Relaxed point defects in HfGeNi (F-43m)

Each is one defect in a periodic cell, named by the atoms that it adds and removes. Nearby atoms may have rearranged, and its site needn't be the most stable one. Unless it was free, the lattice is the bulk crystal's, which may come from another functional.

Ni in place of one Ge atom (Ge35Hf36Ni37, charge -4), relaxed in r2SCAN+rVV10:
108
Lattice="0 -5.8006 11.6011 11.6011 0 5.8006 -5.8006 11.6011 0" pbc="T T T"
Ni 1.365 1.368 1.36
Ni -1.432 4.356 1.447
Ge 0.006 -0.001 2.875
Ge 5.801 -0.008 2.918
Hf 2.905 0.169 2.896
Hf 0.169 2.908 2.894
Ni 2.905 2.904 2.898
Hf 2.904 5.634 2.893
Hf -2.885 5.812 2.892
Ge -0.003 5.81 2.918
Hf 0.001 8.699 2.894
Ge -2.903 8.751 2.9
Ni 1.456 -1.429 4.345
Ni -1.418 1.462 4.345
Ni 4.351 7.228 4.336
Ni 1.468 10.126 4.347
Ni 4.44 1.367 4.432
Ni 1.368 4.437 4.432
Ni -1.472 7.279 4.356
Hf 2.909 2.903 5.634
Ge 0 -2.889 5.797
Hf 0.029 0.023 5.786
Ge 2.927 0.001 5.805
Hf 5.844 -0.036 5.836
Ge 8.704 -0.011 5.791
Hf -2.873 2.914 5.788
Ge 0.005 2.926 5.805
Ge 5.813 2.878 5.796
Hf 8.711 2.907 5.794
Ge -2.912 5.814 5.804
Hf -0.033 5.84 5.837
Ge 2.882 5.798 5.801
Hf 5.79 5.778 5.776
Hf -2.907 8.722 5.814
Ge -0.003 8.701 5.808
Hf 2.907 8.675 5.791
Ge 5.799 8.675 5.788
Ni 1.461 1.46 7.238
Ni 4.355 4.351 7.232
Ni 7.25 7.247 7.24
Ni 4.346 10.126 7.241
Ni 4.356 -1.46 7.276
Ni 7.286 1.452 7.261
Ni -1.463 4.364 7.273
Ni -4.359 7.258 7.253
Ni 1.448 7.265 7.276
Ge 2.907 2.905 8.649
Hf -0.003 -2.891 8.708
Hf 5.802 -2.898 8.727
Ge 0.007 0.003 8.698
Hf 2.902 0.007 8.701
Ge 5.815 0.007 8.698
Hf 8.736 0.007 8.699
Ge -2.896 2.899 8.698
Hf 0.011 2.901 8.696
Hf 5.824 2.913 8.68
Ge 8.759 2.908 8.696
Hf -2.905 5.814 8.719
Ge -0.005 5.807 8.722
Hf 2.906 5.795 8.694
Ge 5.804 5.804 8.686
Ge 2.905 8.698 8.7
Hf 5.813 8.706 8.699
Ge 2.895 -2.899 8.752
Ni 7.283 -1.44 10.138
Ni 4.364 1.478 10.123
Ni -4.355 4.327 10.131
Ni 7.261 4.367 10.145
Ni 1.454 -1.448 10.163
Ni -1.439 1.447 10.154
Ni 1.447 4.357 10.155
Ni -1.455 7.256 10.176
Ni 4.356 7.252 10.15
Ge -0.005 -2.919 11.592
Ge 5.808 -2.879 11.6
Hf 8.702 -2.898 11.607
Ge -2.897 -0.004 11.596
Hf 0.022 -0.013 11.615
Ge 2.926 0.008 11.588
Hf 5.846 0.043 11.561
Ge 8.731 0.011 11.595
Hf -2.894 2.902 11.603
Ge 0 2.9 11.602
Hf 2.901 2.892 11.589
Ge 5.81 2.916 11.584
Ge -2.921 5.795 11.599
Hf -0.013 5.816 11.621
Ge 2.892 5.801 11.595
Hf 5.802 5.806 11.595
Hf 2.902 -2.895 11.766
Ni 4.442 -1.362 12.962
Ni 10.163 -1.438 13.044
Ni 1.457 1.439 13.047
Ni 7.282 1.473 13.039
Ni 4.351 4.349 13.035
Ni 7.239 -4.346 13.051
Ni -1.453 4.365 13.052
Hf 5.644 -2.899 14.5
Ge 8.655 -2.903 14.492
Ge 5.811 -0.001 14.472
Hf 8.705 -0.001 14.5
Ge 2.902 2.846 14.489
Hf 5.795 2.884 14.489
Hf 2.887 5.788 14.488
Ge 5.79 5.795 14.482
Ni 10.133 -4.355 15.925
Ni 7.246 -1.45 15.942
Hf 5.767 5.761 17.358

Ni in place of one Hf atom (Ge36Hf35Ni37, charge -4), relaxed in r2SCAN+rVV10:
108
Lattice="0 -5.8006 11.6011 11.6011 0 5.8006 -5.8006 11.6011 0" pbc="T T T"
Ni 1.467 1.47 1.468
Ni -1.463 4.355 1.452
Ge -0.006 -0.004 2.808
Hf 2.876 -0.006 2.872
Hf -0.007 2.869 2.873
Ge 2.891 2.885 2.891
Hf -2.908 5.797 2.902
Ge -0.012 5.784 2.891
Hf 2.887 5.779 2.887
Ge -2.908 8.695 2.898
Hf -0.013 8.688 2.889
Ni 4.347 1.447 4.348
Ni 1.438 4.341 4.346
Ni 4.326 7.204 4.332
Ni 1.405 10.132 4.332
Ni 1.451 -1.456 4.36
Ni -1.463 1.454 4.363
Ni -1.455 7.239 4.351
Hf -0.004 -0.006 5.778
Ge 2.9 -0.004 5.786
Hf 5.816 -0.002 5.792
Ge 8.709 0.002 5.803
Ge -0.011 2.893 5.79
Hf 2.895 2.896 5.79
Ge 5.797 2.902 5.798
Hf 8.711 2.889 5.795
Ge -2.909 5.797 5.804
Hf -0.001 5.796 5.797
Ge 2.89 5.8 5.793
Hf 5.791 5.812 5.798
Ge 8.692 5.796 5.797
Hf -2.899 8.699 5.799
Ge -0.001 8.695 5.792
Hf 2.932 8.733 5.772
Ge 5.801 8.709 5.803
Ni 4.354 -1.448 7.244
Ni 1.446 1.448 7.242
Ni -1.455 4.346 7.246
Ni 4.34 4.348 7.25
Ni -4.344 7.261 7.24
Ni 1.448 7.251 7.24
Ni 7.236 1.462 7.263
Ni 7.253 7.238 7.262
Ni 4.316 10.118 7.303
Hf -0.009 -2.914 8.712
Ge 2.899 -2.902 8.694
Ge -0.009 -0.01 8.686
Hf 2.897 -0.006 8.691
Ge 5.799 -0.003 8.697
Hf 8.713 -0.002 8.694
Ge -2.927 2.896 8.699
Hf -0.015 2.893 8.693
Ge 2.889 2.895 8.691
Hf 5.796 2.901 8.703
Ge 8.691 2.9 8.703
Hf -2.913 5.799 8.717
Ge -0.009 5.796 8.694
Hf 2.894 5.804 8.698
Ge 5.791 5.802 8.706
Hf 0.004 8.701 8.693
Ge 2.896 8.7 8.685
Hf 5.793 8.714 8.693
Ni 1.45 -1.443 10.137
Ni -1.457 1.441 10.138
Ni 4.341 1.443 10.142
Ni -4.305 4.318 10.119
Ni 1.436 4.344 10.137
Ni -1.44 7.254 10.14
Ni 7.244 -1.455 10.154
Ni 7.239 4.352 10.157
Ni 4.339 7.248 10.152
Ge -0.007 -2.996 11.596
Hf 2.872 -2.933 11.594
Ge 5.79 -2.911 11.597
Hf 8.696 -2.909 11.602
Hf -0.013 -0.032 11.59
Ge 2.888 -0.016 11.589
Hf 5.793 -0.005 11.601
Ge 8.69 -0.005 11.597
Hf -2.916 2.907 11.595
Ge -0.017 2.885 11.589
Hf 2.883 2.888 11.589
Ge 5.784 2.895 11.603
Hf 8.688 2.899 11.606
Ge -2.999 5.795 11.596
Hf -0.024 5.793 11.599
Ge 2.879 5.79 11.602
Hf 5.788 5.8 11.619
Ge 5.795 8.698 11.6
Ni 4.345 -1.461 13.041
Ni 10.139 -1.45 13.045
Ni 1.434 1.431 13.035
Ni -1.449 4.34 13.046
Ni 4.326 4.33 13.008
Ni 7.244 -4.361 13.051
Ni 7.234 1.449 13.052
Hf 5.797 -2.911 14.498
Ge 8.693 -2.92 14.498
Ge 5.787 -0.003 14.496
Hf 8.689 -0.007 14.5
Ge 2.876 2.878 14.481
Hf 5.767 2.931 14.536
Ge -0.009 5.79 14.493
Hf 2.926 5.771 14.533
Ge 5.799 5.8 14.514
Ni 10.114 -4.3 15.917
Ni 7.24 -1.451 15.946
Ni 5.006 5.016 16.62

Ni in place of one Ge atom (Ge35Hf36Ni37, charge -3, atomic moments summing to 0.9 μB), relaxed in r2SCAN+rVV10:
108
Lattice="0 -5.8006 11.6011 11.6011 0 5.8006 -5.8006 11.6011 0" pbc="T T T"
Ni 1.377 1.404 1.385
Ni -1.444 4.355 1.452
Ge 0.002 -0.003 2.884
Ge 5.802 -0.008 2.915
Hf 2.906 0.148 2.896
Hf 0.095 2.893 2.91
Ni 2.877 2.908 2.886
Hf 2.918 5.663 2.917
Hf -2.892 5.809 2.899
Ge -0.004 5.804 2.913
Ge -2.904 8.745 2.903
Hf -0.001 8.696 2.897
Ni 1.456 -1.429 4.346
Ni 4.349 7.23 4.345
Ni 4.424 1.389 4.422
Ni -1.437 1.451 4.355
Ni 1.378 4.402 4.412
Ni -1.467 7.27 4.357
Ni 1.46 10.13 4.352
Hf 2.91 2.907 5.676
Ge -0.002 -2.893 5.8
Hf 0.019 0.016 5.794
Ge 2.914 0.001 5.806
Hf 5.831 -0.027 5.829
Ge 8.701 -0.01 5.796
Hf -2.884 2.908 5.799
Ge -0.001 2.915 5.81
Ge 5.811 2.883 5.804
Hf 8.707 2.904 5.799
Ge -2.913 5.809 5.806
Hf -0.029 5.825 5.829
Ge 2.882 5.796 5.808
Hf 5.791 5.782 5.787
Ge 8.7 5.797 5.8
Hf -2.907 8.716 5.811
Ge -0.004 8.698 5.807
Hf 2.904 8.68 5.797
Ge 5.798 8.681 5.796
Ni 1.458 1.456 7.244
Ni 4.352 4.35 7.241
Ni 7.247 7.247 7.246
Ni 4.345 10.13 7.246
Ni 4.352 -1.459 7.271
Ni 7.274 1.45 7.264
Ni -1.463 4.359 7.272
Ni -4.359 7.255 7.254
Ni 1.446 7.259 7.271
Hf -0.005 -2.895 8.711
Ge 2.893 -2.901 8.738
Hf 5.801 -2.901 8.721
Ge 0.003 0 8.702
Hf 2.9 0.002 8.706
Ge 5.809 0.002 8.701
Hf 8.724 0.001 8.702
Ge -2.9 2.898 8.703
Hf 0.007 2.898 8.701
Ge 2.902 2.901 8.664
Hf 5.814 2.908 8.692
Ge 8.736 2.904 8.701
Hf -2.907 5.807 8.716
Ge -0.006 5.801 8.719
Hf 2.903 5.794 8.701
Ge 5.8 5.801 8.693
Ge 2.902 8.696 8.702
Hf 5.809 8.705 8.703
Ni 7.273 -1.445 10.143
Ni 4.358 1.467 10.136
Ni -4.356 4.332 10.14
Ni 1.452 -1.451 10.162
Ni -1.443 1.447 10.158
Ni 1.447 4.352 10.158
Ni 7.255 4.361 10.151
Ni -1.452 7.248 10.167
Ni 4.354 7.25 10.154
Ge -0.006 -2.912 11.598
Ge 5.809 -2.888 11.602
Hf 8.7 -2.902 11.609
Hf 0.014 -0.012 11.615
Ge 2.911 0 11.597
Hf 5.832 0.027 11.575
Ge 8.718 0.003 11.601
Hf -2.896 2.901 11.608
Ge -0.002 2.898 11.605
Hf 2.899 2.889 11.599
Ge 5.804 2.909 11.593
Ge -2.921 5.794 11.601
Hf -0.01 5.811 11.62
Ge 2.891 5.798 11.6
Hf 5.799 5.803 11.601
Hf 2.913 -2.914 11.711
Ni 4.418 -1.394 12.981
Ni 10.157 -1.444 13.05
Ni 7.27 1.464 13.047
Ni 4.35 4.347 13.043
Ni 7.24 -4.35 13.056
Ni 1.456 1.434 13.056
Ni -1.456 4.365 13.057
Hf 5.675 -2.898 14.506
Ge 8.662 -2.905 14.498
Ge 5.811 -0.003 14.483
Hf 8.704 -0.003 14.505
Ge 2.898 2.851 14.496
Hf 5.794 2.886 14.498
Hf 2.889 5.788 14.495
Ge 5.79 5.794 14.491
Ni 10.134 -4.355 15.934
Ni 7.245 -1.451 15.948
Hf 5.772 5.772 17.372
